Relaxed structures: In0.3125Ga0.6875As/In0.25Al0.3125Ga0.4375P on GaAs(001)

Each layer is strained to the substrate's lattice, and an alloy is one quasirandom cell.

A superlattice of the two layers (Al6As24Ga26In16P24), relaxed in r2SCAN:
96
Lattice="7.9917 0 0 0 7.9917 0 0 0 34.1368" pbc="T T T"
In 0.013 4.031 0.828
Ga 3.991 4.04 0.82
In 0.015 7.944 0.757
In 3.983 7.958 0.781
As 5.902 4.109 2.301
As 1.992 0.008 2.437
As 2.093 3.998 2.378
As 6.003 7.885 2.356
Ga 2.017 2.014 3.828
In 5.985 2.015 3.8
Ga 2.013 5.986 3.813
Ga 5.981 5.983 3.81
As 4.011 5.996 5.229
As 7.979 5.98 5.21
As 0.087 2.008 5.316
As 3.917 1.998 5.336
Ga 4.001 4.03 6.672
Ga 7.99 4.027 6.673
Ga 4 7.959 6.67
Ga 7.99 7.958 6.67
As 2.001 4.096 8.037
As 2.011 7.892 8.046
As 5.979 0.002 8.109
As 5.993 3.998 8.099
In 2.022 2.004 9.539
Ga 5.975 2.008 9.537
Ga 2.018 5.987 9.523
Ga 5.981 5.988 9.529
As 0.018 6.01 10.88
As 7.898 1.973 10.994
As 3.984 5.926 10.964
As 4.092 2.081 11.082
In 0.019 4.028 12.523
Ga 3.997 4.04 12.516
In 0.018 7.949 12.591
In 3.993 7.962 12.575
As 5.905 4.103 13.994
As 2.101 3.996 14.068
As 2.015 0.01 14.25
As 5.994 7.891 14.181
Ga 2.032 2.06 15.584
In 5.979 2.062 15.572
Ga 2.025 5.94 15.562
Ga 5.975 5.932 15.56
As 7.983 5.87 16.926
As 4.013 5.897 16.987
As 0.101 2.108 17.056
As 3.912 2.097 17.115
Al 0.002 4.035 18.51
In 7.986 7.943 18.488
Ga 3.998 4.041 18.555
In 4.006 7.95 18.551
P 1.976 4.122 19.821
P 6.018 4.005 19.873
P 1.982 7.87 20.01
P 6.012 0 20.063
In 1.967 2.05 21.273
Ga 6.014 2.048 21.285
Ga 1.975 5.941 21.32
Ga 6.013 5.949 21.29
P 4.087 2.103 22.628
P 4 5.884 22.571
P 7.892 2.004 22.724
P 7.982 5.975 22.661
Ga 4.014 4.007 23.989
Ga 7.971 4.004 23.992
In 4.01 7.976 23.997
Al 7.969 7.974 24.009
P 1.993 3.991 25.282
P 5.995 4.001 25.308
P 1.896 0 25.41
P 6.087 7.981 25.436
Al 1.971 5.946 26.645
Al 1.972 2.041 26.653
Al 6.013 2.04 26.66
Ga 6.009 5.943 26.651
P 3.994 2.094 27.921
P 4.002 5.899 27.904
P 7.987 2.102 27.985
P 7.975 5.888 27.965
Ga 4.012 4.009 29.321
In 4.018 7.981 29.332
Al 7.967 4.008 29.376
In 7.961 7.978 29.398
P 2.01 4.08 30.611
P 5.972 3.994 30.715
P 2.024 7.904 30.83
P 5.955 0.008 30.93
In 2.02 2.062 32.131
Ga 5.955 2.059 32.147
Ga 2.022 5.928 32.078
Ga 5.962 5.938 32.126
P 0.021 5.952 33.348
P 7.889 2.023 33.478
P 3.967 5.878 33.46
P 4.082 2.12 33.59
